Relaxed crystal structures

BiNi2AlO6 (P4/nmm), relaxed in r2SCAN+U+rVV10:
{"group": "P4/nmm", "origin": 2, "cell": {"a": 5.769, "c": 6.398}, "sites": [["Bi", "2a", 0.75, 0.25, 0], ["Ni", "4e", 0, 0, 0.5], ["Al", "2c", 0.25, 0.25, 0.2251], ["O", "2b", 0.75, 0.25, 0.5], ["O", "2c", 0.25, 0.25, 0.5047], ["O", "8j", 0.0248, 0.0248, 0.1954]]}

BiNi2AlO6 (R3), relaxed in r2SCAN+U+rVV10:
{"group": "R3", "cell": {"a": 5.13, "c": 13.709}, "sites": [["Bi", "3a", 0, 0, 0.343], ["Ni", "3a", 0, 0, 0.1381], ["Ni", "3a", 0, 0, 0.6349], ["Al", "3a", 0, 0, 0.8411], ["O", "9b", 0.3256, 0.021, 0.2366], ["O", "9b", 0.7103, -0.0045, 0.7435]]}

BiNi2AlO6 (C2), relaxed in r2SCAN+U+rVV10:
{"group": "C2", "cell": {"a": 4.954, "b": 8.559, "c": 5.663, "beta": 105.39}, "sites": [["Bi", "2a", 0, 0, 0], ["Ni", "2b", 0, 0.1585, 0.5], ["Ni", "2b", 0, 0.8203, 0.5], ["Al", "2b", 0, 0.4896, 0.5], ["O", "4c", 0.2034, 0.6541, 0.6856], ["O", "4c", 0.2283, 0.9752, 0.6878], ["O", "4c", 0.2404, 0.3351, 0.6894]]}

BiNi2AlO6 (Pbcm), relaxed in r2SCAN+U+rVV10:
{"group": "Pbcm", "cell": {"a": 4.81, "b": 6.848, "c": 12.302}, "sites": [["Bi", "4d", 0.0416, 0.1534, 0.75], ["Ni", "8e", 0.4936, 0.8429, 0.5932], ["Al", "4a", 0, 0, 0.5], ["O", "8e", 0.1552, 0.4391, 0.6346], ["O", "8e", 0.675, 0.5925, 0.5731], ["O", "4c", 0.8147, 0.25, 0.5], ["O", "4d", 0.3518, 0.8063, 0.75]]}

BiNi2AlO6 (Pna21), relaxed in r2SCAN+U+rVV10:
{"group": "Pna2_1", "cell": {"a": 5.225, "b": 8.843, "c": 9.524}, "sites": [["Ni", "4a", 0.1756, 0.1569, 0.575], ["Bi", "4a", 0.6577, 0.0302, 0.7999], ["Al", "4a", 0.1479, 0.1562, 0.0087], ["Ni", "4a", 0.8205, 0.1662, 0.3098], ["O", "4a", 0.9741, 0.3384, 0.4252], ["O", "4a", 0.5119, 0.4961, 0.4388], ["O", "4a", 0.6749, 1.0035, 0.1938], ["O", "4a", 0.1533, 0.1588, 0.1934], ["O", "4a", 0.8489, 0.1822, 0.6789], ["O", "4a", 0.4675, 0.1849, 0.9519]]}

BiNi2AlO6 (Imma), relaxed in r2SCAN+U+rVV10:
{"group": "Imma", "cell": {"a": 5.906, "b": 18.63, "c": 8.383}, "sites": [["Bi", "8h", 0, 0.1633, 0.5103], ["Ni", "4b", 0, 0, 0.5], ["Ni", "8g", 0.25, 0.0679, 0.75], ["Ni", "4c", 0.25, 0.25, 0.25], ["Al", "8h", 0, 0.0829, 0.1317], ["O", "8h", 0, 0.0072, 0.2567], ["O", "8h", 0, 0.1664, 0.2494], ["O", "8h", 0, 0.1416, 0.7439], ["O", "16j", 0.2475, 0.0803, 0.0061], ["O", "8i", 0.2318, 0.25, 0.4851]]}

BiNi2AlO6 (P21/c), relaxed in r2SCAN+U+rVV10:
{"group": "P2_1/c", "cell": {"a": 4.854, "b": 6.991, "c": 12.008, "beta": 90.18}, "sites": [["Bi", "4e", 0.0304, 0.1646, 0.7488], ["Ni", "4e", 0.4985, 0.8487, 0.5951], ["Al", "4e", 0.4948, 0.8489, 0.9039], ["Ni", "2a", 0, 0, 0], ["Ni", "2c", 0, 0, 0.5], ["O", "4e", 0.1662, 0.4481, 0.6352], ["O", "4e", 0.1435, 0.4412, 0.8628], ["O", "4e", 0.6689, 0.5878, 0.5663], ["O", "4e", 0.6669, 0.6028, 0.9293], ["O", "4e", 0.8044, 0.2597, 0.5061], ["O", "4e", 0.366, 0.8084, 0.7609]]}

BiNi2AlO6 (Pca21), relaxed in r2SCAN+U+rVV10:
{"group": "Pbc2_1", "cell": {"a": 4.888, "b": 6.916, "c": 12.047}, "sites": [["Bi", "4a", 0.0305, 0.1625, 0.75], ["Ni", "4a", 0.4999, 0.8467, 0.5914], ["Al", "4a", 0.4943, 0.8509, 0.9008], ["Ni", "4a", -0.0008, -0.0021, 0.4983], ["O", "4a", 0.1516, 0.4406, 0.6345], ["O", "4a", 0.1609, 0.4402, 0.864], ["O", "4a", 0.6595, 0.5947, 0.5663], ["O", "4a", 0.6555, 0.5975, 0.9257], ["O", "4a", 0.7993, 0.2458, 0.4968], ["O", "4a", 0.3623, 0.8102, 0.7589]]}

BiNi2AlO6 (Pnma), relaxed in r2SCAN+U+rVV10:
{"group": "Pbnm", "cell": {"a": 4.872, "b": 10.593, "c": 8.644}, "sites": [["Ni", "8d", 0.986, 0.6281, 0.4293], ["Bi", "4c", 0.9741, 0.9095, 0.25], ["Al", "4c", 0.4226, 0.7192, 0.25], ["O", "4c", 0.7775, 0.7169, 0.25], ["O", "4c", 0.2631, 0.5694, 0.25], ["O", "8d", 0.2407, 0.7945, 0.096], ["O", "8d", 0.7233, 0.9662, 0.0755]]}

BiNi2AlO6 (P-1), relaxed in r2SCAN+U+rVV10:
{"group": "P-1", "cell": {"a": 9.694, "b": 8.881, "c": 5.201, "alpha": 89.86, "beta": 100.16, "gamma": 89.81}, "sites": [["Ni", "2i", -0.0023, 0.9032, 0.2485], ["Ni", "2i", 0.0046, 0.2848, 0.2413], ["Bi", "2i", 0.508, 0.774, 0.2655], ["Ni", "2i", 0.4969, 0.4172, 0.2479], ["Bi", "2i", 0.2586, 0.9028, 0.6835], ["Ni", "2i", 0.2541, 0.1035, 0.1832], ["Al", "2i", 0.1918, 0.5807, 0.3143], ["Al", "2i", 0.1891, 0.4099, 0.8174], ["O", "2i", 0.1239, 0.0647, 0.4537], ["O", "2i", 0.1151, 0.9196, 0.939], ["O", "2i", 0.124, 0.2515, 0.9661], ["O", "2i", 0.1225, 0.7407, 0.4673], ["O", "2i", 0.1361, 0.5705, 0.9762], ["O", "2i", 0.1352, 0.4258, 0.4774], ["O", "2i", 0.3657, 0.9314, 0.3726], ["O", "2i", 0.3685, 0.0753, 0.898], ["O", "2i", 0.3855, 0.7402, 0.8927], ["O", "2i", 0.3804, 0.2571, 0.3718], ["O", "2i", 0.3812, 0.5916, 0.3836], ["O", "2i", 0.3806, 0.4109, 0.8784]]}

BiNi2AlO6 (P21), relaxed in r2SCAN+U+rVV10:
{"group": "P2_1", "cell": {"a": 8.921, "b": 9.519, "c": 5.2, "beta": 90.42}, "sites": [["Ni", "2a", 0.1562, 0.575, 0.1761], ["Bi", "2a", 0.3581, 0.5868, 0.6769], ["Bi", "2a", 0.0227, 0.8082, 0.6584], ["Ni", "2a", 0.4759, 0.8074, 0.1786], ["Al", "2a", 0.1647, 0.004, 0.1576], ["Al", "2a", 0.3433, 0.0119, 0.6762], ["Ni", "2a", 0.173, 0.3028, 0.8191], ["Ni", "2a", 0.3392, 0.3069, 0.3207], ["O", "2a", 0.3256, 0.4365, 0.9685], ["O", "2a", 0.1728, 0.4288, 0.4747], ["O", "2a", 0.5029, 0.4363, 0.4966], ["O", "2a", 0.0005, 0.4387, 0.0084], ["O", "2a", 0.0036, 0.196, 0.6694], ["O", "2a", 0.4894, 0.2023, 0.1363], ["O", "2a", 0.1594, 0.1925, 0.1568], ["O", "2a", 0.3477, 0.1956, 0.6511], ["O", "2a", 0.1698, 0.6796, 0.8497], ["O", "2a", 0.3177, 0.686, 0.3376], ["O", "2a", 0.1804, 0.9546, 0.4887], ["O", "2a", 0.3198, 0.9461, 0.9867]]}

BiNi2AlO6 (P-3c1), relaxed in r2SCAN+U+rVV10:
{"group": "P-3c1", "cell": {"a": 8.911, "c": 9.332}, "sites": [["Bi", "2b", 0, 0, 0], ["Bi", "4d", "1/3", "2/3", 0.2461], ["Ni", "12g", 0.0035, 0.3453, 0.4652], ["Al", "6f", 0.6836, 0, 0.25], ["O", "12g", 0.0996, 0.526, 0.6298], ["O", "12g", 0.0983, 0.233, 0.6152], ["O", "12g", 0.1995, 0.4322, 0.8645]]}
